Relaxed crystal structures

CdSnI4 (P-3m1), relaxed in r2SCAN+rVV10:
{"group": "P-3m1", "cell": {"a": 4.339, "c": 13.998}, "sites": [["Cd", "1a", 0, 0, 0], ["Sn", "1b", 0, 0, 0.5], ["I", "2d", "1/3", "2/3", 0.12], ["I", "2d", "1/3", "2/3", 0.6381]]}

Cd3Sb2I6 (P-3m1), relaxed in r2SCAN+rVV10:
{"group": "P-3m1", "cell": {"a": 4.213, "c": 25.63}, "sites": [["Cd", "1a", 0, 0, 0], ["Cd", "2d", "1/3", "2/3", 0.2705], ["I", "2d", "1/3", "2/3", 0.0677], ["I", "2d", "1/3", "2/3", 0.7972], ["I", "2c", 0, 0, 0.3383], ["Sb", "2d", "1/3", "2/3", 0.5306]]}

CdGeI4 (P-3m1), relaxed in r2SCAN+rVV10:
{"group": "P-3m1", "cell": {"a": 4.235, "c": 13.793}, "sites": [["Cd", "1a", 0, 0, 0], ["Ge", "1b", 0, 0, 0.5], ["I", "2d", "1/3", "2/3", 0.1251], ["I", "2d", "1/3", "2/3", 0.6263]]}

Cd2Sn2TeI6 (P-3m1), relaxed in r2SCAN+rVV10:
{"group": "P-3m1", "cell": {"a": 4.343, "c": 24.561}, "sites": [["Te", "1a", 0, 0, 0], ["Sn", "2d", "1/3", "2/3", 0.0773], ["I", "2d", "1/3", "2/3", 0.8441], ["I", "2d", "1/3", "2/3", 0.2938], ["Cd", "2c", 0, 0, 0.3621], ["I", "2d", "1/3", "2/3", 0.5696]]}

Cd3Sn2TeI6Br2 (P-3m1), relaxed in r2SCAN+rVV10:
{"group": "P-3m1", "cell": {"a": 4.271, "c": 30.753}, "sites": [["Te", "1a", 0, 0, 0], ["Sn", "2d", "1/3", "2/3", 0.0627], ["I", "2d", "1/3", "2/3", 0.8733], ["I", "2d", "1/3", "2/3", 0.2375], ["Cd", "2c", 0, 0, 0.2931], ["I", "2d", "1/3", "2/3", 0.6514], ["Br", "2d", "1/3", "2/3", 0.4537], ["Cd", "1b", 0, 0, 0.5]]}

Cd3Sn2TeI4Br4 (P-3m1), relaxed in r2SCAN+rVV10:
{"group": "P-3m1", "cell": {"a": 4.218, "c": 30.108}, "sites": [["Te", "1a", 0, 0, 0], ["Sn", "2d", "1/3", "2/3", 0.0648], ["I", "2d", "1/3", "2/3", 0.869], ["Br", "2d", "1/3", "2/3", 0.2379], ["Cd", "2c", 0, 0, 0.2861], ["Br", "2d", "1/3", "2/3", 0.6657], ["I", "2d", "1/3", "2/3", 0.4425], ["Cd", "1b", 0, 0, 0.5]]}

Cd3Sn2TeI4Br4 (P3m1), relaxed in r2SCAN+rVV10:
{"group": "P3m1", "cell": {"a": 4.234, "c": 30.694}, "sites": [["Br", "1b", "1/3", "2/3", 0], ["Cd", "1a", 0, 0, 0.0431], ["Te", "1a", 0, 0, 0.1305], ["Sn", "1b", "1/3", "2/3", 0.1898], ["I", "1c", "2/3", "1/3", 0.2566], ["I", "1b", "1/3", "2/3", 0.3657], ["Sn", "1a", 0, 0, 0.4301], ["I", "1c", "2/3", "1/3", 0.4954], ["I", "1b", "1/3", "2/3", 0.6065], ["Cd", "1a", 0, 0, 0.6617], ["Br", "1c", "2/3", "1/3", 0.71], ["Br", "1b", "1/3", "2/3", 0.808], ["Cd", "1a", 0, 0, 0.8541], ["Br", "1c", "2/3", "1/3", 0.902]]}
